Relaxed surfaces of CaCu4In (F-43m)

Miller indices refer to the conventional cell with roughly a = 7.2 Å. A slab's termination, or an adsorbate's site, needn't be the most stable one. Unless it was free, the lattice is the bulk crystal's, which may come from another functional.

A (111) slab (4 Ca, 16 Cu and 4 In atoms), relaxed in PBEsol with the first 8 atoms held:
24
Lattice="5.0456 0 0 -2.5228 4.3696 0 0 0 29.9513" pbc="T T F"
In 0 0 13.172
Cu 2.523 1.457 13.679
Ca 0 2.913 14.202
Cu 1.255 0.724 15.749
Cu 3.791 0.724 15.749
Cu 2.523 2.921 15.749
In 0 2.913 17.292
Cu 0 0 17.799
Cu 0 1.445 7.64
Cu -1.271 3.647 7.64
Cu 1.271 3.647 7.64
In 2.523 1.457 8.632
Cu 0 2.913 9.619
Ca 0 0 10.1
Cu 2.523 0.009 11.646
Cu 1.269 2.18 11.646
Cu 3.777 2.18 11.646
Ca 2.523 1.457 18.308
Cu 0 1.445 19.868
Cu -1.272 3.647 19.868
Cu 1.272 3.647 19.868
In 2.523 1.457 21.435
Cu 0 2.913 21.811
Ca 0 0 22.598

A (100) slab (4 Ca, 16 Cu and 4 In atoms), relaxed in PBEsol with the first 9 atoms held:
24
Lattice="5.0456 0 0 0 5.0456 0 0 0 28.4038" pbc="T T F"
Cu 0 1.255 11.965
Cu 0 3.791 11.965
In 2.523 0 12.862
Cu 1.268 2.523 13.758
Cu 3.778 2.523 13.758
Ca 0 0 14.646
Cu 2.523 1.268 15.533
Cu 2.523 3.778 15.533
In 0 2.523 16.429
Ca 0 0 7.447
Cu 2.523 1.298 8.493
Cu 2.523 3.748 8.493
In 0 2.523 9.265
Cu 1.236 0 10.178
Cu 3.81 0 10.178
Ca 2.523 2.523 11.105
Cu 1.251 0 17.322
Cu 3.794 0 17.322
Ca 2.523 2.523 18.214
Cu 0 1.217 19.126
Cu 0 3.829 19.126
In 2.523 0 20.211
Cu 1.303 2.523 20.714
Cu 3.742 2.523 20.714

A (311) slab (5 Ca, 20 Cu and 5 In atoms), relaxed in PBEsol with the first 11 atoms held:
30
Lattice="5.0456 0 0 -2.5228 8.3672 0 0 0 24.9719" pbc="T T F"
Cu 1.268 2.66 10.743
Cu 3.778 2.66 10.743
Cu 0 6.842 10.732
In 2.523 5.325 11.008
Cu 2.523 0.769 11.813
Ca 0 4.564 12.621
Cu 2.523 3.039 12.883
Cu -1.268 7.224 12.894
Cu 1.268 7.224 12.894
In 0 1.521 13.159
Cu 2.523 5.333 13.964
Cu 2.523 8.364 7.768
Ca 2.523 3.833 8.131
In 2.523 0.646 8.592
Cu 0 2.222 8.676
Cu -1.262 6.474 8.682
Cu 1.262 6.474 8.682
Cu 0 4.544 9.623
Ca 0 0.023 10.493
Ca 2.523 0.727 14.695
Cu 1.277 3.455 15.041
Cu 3.769 3.455 15.041
Cu 2.523 7.513 15.051
In 0 6.037 15.43
Cu 0 1.519 16.041
Cu -1.214 8.1 17.034
Cu 1.214 8.1 17.034
Cu 0 3.665 17.094
Ca 2.523 5.364 17.238
In 2.523 2.205 17.407

A (110) slab (5 Ca, 20 Cu and 5 In atoms), relaxed in PBEsol:
30
Lattice="5.0456 0 0 0 7.1356 0 0 0 27.6208" pbc="T T F"
Cu 0 2.681 7.799
Ca 0 7.032 8.449
In 2.523 1.906 8.6
Cu 1.293 4.409 8.955
Cu 3.753 4.409 8.955
Cu 2.523 6.306 9.947
Cu 0 2.65 10.132
Cu 1.26 0.867 11.244
Cu 3.785 0.867 11.244
In 0 5.442 11.22
Ca 2.523 3.559 11.373
Cu 2.523 6.272 12.527
Cu 0 2.668 12.587
In 2.523 1.742 13.81
Cu 1.253 4.477 13.81
Cu 3.793 4.477 13.81
Ca 0 7.123 13.81
Cu 0 2.668 15.034
Cu 2.523 6.272 15.094
Ca 2.523 3.559 16.247
Cu 1.26 0.867 16.377
Cu 3.785 0.867 16.377
In 0 5.442 16.401
Cu 0 2.65 17.489
Cu 2.523 6.306 17.674
Cu 1.293 4.409 18.666
Cu 3.753 4.409 18.666
In 2.523 1.906 19.02
Ca 0 7.032 19.172
Cu 0 2.681 19.821

A (331) slab (7 Ca, 28 Cu and 7 In atoms), relaxed in PBEsol with the first 15 atoms held:
42
Lattice="5.0456 0 0 2.5228 10.9966 0 0 0 26.2691" pbc="T T F"
Cu 1.268 1.442 11.598
Cu 3.778 1.442 11.598
Cu 2.523 6.948 11.59
In 2.523 9.839 12.211
Cu 5.046 3.479 12.421
Ca 5.046 8.103 12.62
Cu 2.523 0.003 13.227
Cu 3.791 5.494 13.235
Cu 6.3 5.494 13.235
In 2.523 2.894 13.848
Cu 2.523 7.53 14.058
Ca 5.046 1.158 14.257
Cu 5.046 4.054 14.864
Cu 3.778 9.545 14.872
Cu 6.314 9.545 14.872
Cu 5.046 2.494 7.705
Ca 5.046 7.088 7.668
In 2.523 1.839 8.401
Cu 1.281 4.426 8.454
Cu 3.765 4.426 8.454
Cu 5.046 10.02 8.524
Ca 5.046 0.01 9.214
Cu 2.523 6.423 9.166
Cu 3.777 8.409 9.947
Cu 6.314 8.409 9.947
Cu 5.046 2.908 10.026
In 5.046 5.835 10.539
Cu 5.046 10.433 10.867
Ca 2.523 4.006 10.995
In 5.046 7.062 15.507
Cu 2.523 0.533 15.678
Ca 2.523 5.238 15.782
Cu 1.246 2.58 16.453
Cu 3.8 2.58 16.453
Cu 2.523 8.176 16.562
In 5.046 0.173 17.278
Cu 5.046 4.497 17.374
Ca 5.046 9.255 17.817
Cu 3.765 6.481 17.945
Cu 6.327 6.481 17.945
Cu 2.523 1.219 17.983
In 2.523 3.973 18.53

A (210) slab (7 Ca, 28 Cu and 7 In atoms), relaxed in PBEsol with the first 16 atoms held:
42
Lattice="7.1356 0 0 -3.5678 7.9778 0 0 0 26.1972" pbc="T T F"
In 1.784 0.798 11.102
Cu 0.887 3.588 11.495
Cu 2.68 7.573 11.503
Ca 0 6.382 11.9
Cu 4.455 1.199 12.305
Cu 2.68 5.192 12.297
In -1.784 3.989 12.698
Cu 2.68 2.786 13.099
Cu -2.68 6.779 13.09
Ca 0 1.596 13.495
Cu 2.68 0.405 13.892
Cu 0.887 4.39 13.901
In 1.784 7.18 14.293
Cu 4.455 1.992 14.686
Cu -0.887 5.977 14.694
Ca 3.568 4.787 15.091
Cu 2.789 3.556 7.791
In 5.356 2.618 8.02
Ca 0.031 0.001 8.466
Cu 2.771 1.246 8.531
Cu 4.433 5.157 8.503
Cu 0.842 2.79 9.065
Cu -0.857 6.805 9.19
In 1.639 5.555 9.302
Cu 4.557 0.316 9.862
Cu -0.843 4.416 9.922
Ca 3.534 3.236 10.393
Cu -0.867 1.969 10.681
Cu -2.683 6.057 10.725
Cu -2.684 7.547 15.428
Cu -0.859 3.574 15.485
In 1.763 2.382 15.976
Cu 0.871 5.135 16.206
Cu 6.205 1.186 16.273
Ca 3.605 0.06 16.9
Cu 4.456 2.92 16.988
Cu 2.631 6.731 17.102
Cu 0.818 0.286 17.671
Cu 2.669 4.359 17.747
In -1.943 5.611 17.745
Ca -0.15 3.006 18.422
Cu 0.701 5.732 18.447

A (211) slab (8 Ca, 32 Cu and 8 In atoms), relaxed in PBEsol with the first 18 atoms held:
48
Lattice="5.0456 0 0 0 12.3591 0 0 0 25.9555" pbc="T T F"
Cu 1.255 10.812 11.163
Cu 3.791 10.812 11.163
In 0 1.03 11.887
Cu 2.523 2.572 11.88
Ca 0 4.12 11.887
Cu 0 8.762 11.887
Cu 1.268 6.692 12.619
Cu 3.778 6.692 12.619
Ca 2.523 0 13.344
Cu 2.523 4.643 13.344
In 2.523 9.269 13.344
Cu 0 10.812 13.336
Cu 1.255 2.572 14.076
Cu 3.791 2.572 14.076
Cu 0 0.523 14.8
In 0 5.15 14.8
Cu 2.523 6.692 14.793
Ca 0 8.239 14.8
Ca 2.523 4.311 7.221
In 2.523 1.22 7.614
Cu 0 2.493 7.645
Cu 2.523 8.741 7.784
Cu 1.261 6.7 8.358
Cu 3.785 6.7 8.358
In 0 9.126 8.657
Cu 0 4.649 8.908
Ca 0 12.25 8.88
Cu 2.523 10.847 8.968
Cu 1.276 2.615 9.727
Cu 3.77 2.615 9.727
Cu 2.523 0.514 10.424
In 2.523 5.119 10.35
Cu 0 6.666 10.481
Ca 2.523 8.272 10.457
Cu 1.252 10.828 15.535
Cu 3.794 10.828 15.535
Cu 0 2.528 16.199
In 2.523 0.975 16.345
Ca 2.523 4.179 16.273
Cu 2.523 8.723 16.262
Cu 1.22 6.76 16.947
Cu 3.826 6.76 16.947
Cu 0 4.659 17.572
Cu 2.523 10.691 17.597
In 0 9.168 17.714
Ca 0 12.3 18.017
Cu 1.274 2.615 18.241
Cu 3.772 2.615 18.241
